Relaxed surfaces of TiAl2Si (I4/mmm)

Miller indices refer to the conventional cell with roughly a = 3.7 Å, c = 8.6 Å. A slab's termination, or an adsorbate's site, needn't be the most stable one. Unless it was free, the lattice is the bulk crystal's, which may come from another functional.

A (112) slab (8 Al, 4 Si and 4 Ti atoms), relaxed in RPBE:
16
Lattice="5.0925 0 0 0 5.3289 0 0 0 21.512" pbc="T T F"
Si 1.198 0 7.109
Al 3.904 1.349 7.283
Al 3.904 3.98 7.283
Ti 1.267 2.664 7.438
Ti 5.048 0 9.631
Al 2.506 1.324 9.592
Si 4.993 2.664 9.588
Al 2.506 4.005 9.592
Si 3.798 0 11.924
Al 1.192 1.341 11.92
Ti 3.743 2.664 11.881
Al 1.192 3.988 11.92
Ti 2.431 0 14.074
Al 4.887 1.316 14.229
Al 4.887 4.013 14.229
Si 2.5 2.664 14.403

A (112) slab with Cl added as an adsorbate (8 Al, 1 Cl, 4 Si and 4 Ti atoms), relaxed in RPBE with the first 8 atoms held:
17
Lattice="5.0925 0 0 0 5.3289 0 0 0 21.512" pbc="T T F"
Si 1.198 0 5.859
Al 3.904 1.349 6.033
Al 3.904 3.98 6.033
Ti 1.267 2.664 6.188
Al 2.506 1.324 8.342
Si 4.993 2.664 8.338
Al 2.506 4.005 8.342
Ti 5.048 0 8.381
Ti 3.757 2.659 10.574
Al 1.203 1.34 10.698
Al 1.203 3.985 10.696
Si 3.75 5.325 10.712
Al 4.823 1.321 12.962
Si 2.508 2.666 13.042
Al 4.82 4.01 12.955
Ti 2.359 0.002 13.142
Cl 1.999 0.001 15.391

A (112) slab with Cl added as an adsorbate (8 Al, 1 Cl, 4 Si and 4 Ti atoms), relaxed in RPBE with the first 8 atoms held:
17
Lattice="5.0925 0 0 0 5.3289 0 0 0 21.512" pbc="T T F"
Si 1.198 0 5.859
Al 3.904 1.349 6.033
Al 3.904 3.98 6.033
Ti 1.267 2.664 6.188
Al 2.506 1.324 8.342
Si 4.993 2.664 8.338
Al 2.506 4.005 8.342
Ti 5.048 0 8.381
Si 3.806 0 10.627
Al 1.178 1.333 10.686
Ti 3.761 2.664 10.68
Al 1.178 3.996 10.686
Ti 2.428 0 12.732
Si 2.306 2.664 12.903
Al 4.883 1.297 13.152
Al 4.883 4.032 13.152
Cl 4.833 2.664 15.166

A (112) slab with Cl added as an adsorbate (8 Al, 1 Cl, 4 Si and 4 Ti atoms), relaxed in RPBE with the first 8 atoms held:
17
Lattice="5.0925 0 0 0 5.3289 0 0 0 21.512" pbc="T T F"
Si 1.198 0 5.859
Al 3.904 1.349 6.033
Al 3.904 3.98 6.033
Ti 1.267 2.664 6.188
Al 2.506 1.324 8.342
Si 4.993 2.664 8.338
Al 2.506 4.005 8.342
Ti 5.048 0 8.381
Al 1.165 1.313 10.632
Al 1.171 3.987 10.622
Si 3.749 5.323 10.649
Ti 3.726 2.652 10.696
Ti 2.404 0.087 12.822
Si 2.141 2.816 12.938
Al 4.869 4.086 12.916
Al 4.934 1.365 13.06
Cl 3.52 1.171 14.992
